Relaxed point defects in Ba2FeUO6 (Fm-3m)

Each is one defect in a periodic cell, named by the atoms that it adds and removes. Nearby atoms may have rearranged, and its site needn't be the most stable one. Unless it was free, the lattice is the bulk crystal's, which may come from another functional.

One interstitial B atom (BBa16Fe8O48U8, net moment 45 μB), relaxed in r2SCAN+U with the lattice free:
81
Lattice="-0.0059 -8.3461 -8.4163 -8.4185 -8.3634 0.0115 -8.5033 8.4478 -0.1086" pbc="T T T"
O -10.475 -8.288 -8.466
Fe -12.701 -4.089 -8.497
O -8.618 -1.937 -8.487
Fe -8.52 0.075 -8.503
O -8.29 -14.692 -8.408
O -10.45 -12.624 -8.403
U -8.38 -12.558 -8.416
O -12.55 -10.47 -8.393
O -14.814 -8.396 -8.412
O -6.431 -8.368 -8.42
U -12.628 -8.35 -8.401
O -12.707 -6.175 -8.426
O -10.671 -4.147 -8.36
O -12.872 -4.058 -6.488
Ba -6.289 -2.034 -6.46
Ba -10.804 -1.818 -6.529
O -8.548 0.105 -6.47
O -4.216 -8.301 -6.394
Ba -6.345 -6.268 -6.386
Ba -14.826 -6.186 -6.398
Ba -10.59 -6.235 -6.398
O -8.221 -4.243 -6.437
O -8.346 -12.538 -6.266
Ba -10.53 -10.472 -6.333
Ba -6.351 -10.386 -6.311
O -12.575 -8.375 -6.259
O -8.501 -8.246 -6.345
Ba -2.134 -6.242 -6.316
O -4.435 -4.197 -6.218
Fe -8.852 -3.579 -4.819
O -10.651 -3.888 -4.457
O -12.54 -6.258 -4.317
U -12.783 -4.093 -4.334
O -2.097 -4.039 -4.333
O -12.922 -1.966 -4.344
O -8.069 -1.992 -4.255
O -10.522 -0.134 -4.254
Fe -12.701 0.069 -4.307
U -8.446 0.12 -4.302
Fe -4.274 0.069 -4.254
O -6.295 0.273 -4.345
O -8.667 2.25 -4.309
O -8.361 -10.491 -4.243
U -8.451 -8.349 -4.183
O -6.399 -8.229 -4.23
O -14.932 -4.229 -4.207
Fe -0.041 -4.17 -4.22
O -4.42 -2.05 -4.177
O -10.578 -8.391 -4.143
O -4.045 -6.308 -4.147
U -4.239 -4.202 -4.149
O -8.459 -6.039 -3.992
O -6.541 -4.591 -3.827
B -7.825 -4.931 -3.435
O -8.395 -4.332 -2.317
O -8.669 4.299 -2.291
O -12.598 -4.094 -2.242
Ba -14.808 -2.036 -2.204
O -4.313 0.073 -2.226
Ba -10.584 2.104 -2.195
Ba -6.367 2.184 -2.157
Ba -10.663 -6.202 -2.114
Ba -2.113 -2.079 -2.121
Ba -10.632 -2.022 -2.141
Ba -6.359 -2.02 -2.111
O -12.659 -0.012 -2.092
O -8.407 0.043 -2.123
O -8.35 -8.406 -2.038
O -4.076 -4.234 -2.03
Ba -6.095 -6.556 -1.894
O -6.438 4.34 -0.27
O -6.261 -4.17 -0.101
O -8.465 -2.059 -0.068
O -4.181 -2.131 -0.058
Fe -8.45 0.048 -0.074
U -4.26 0.044 -0.077
O -2.077 0.1 -0.083
O -8.436 2.081 -0.131
O -4.335 2.169 -0.079
Fe -4.266 4.207 -0.07
U -8.519 4.251 -0.149
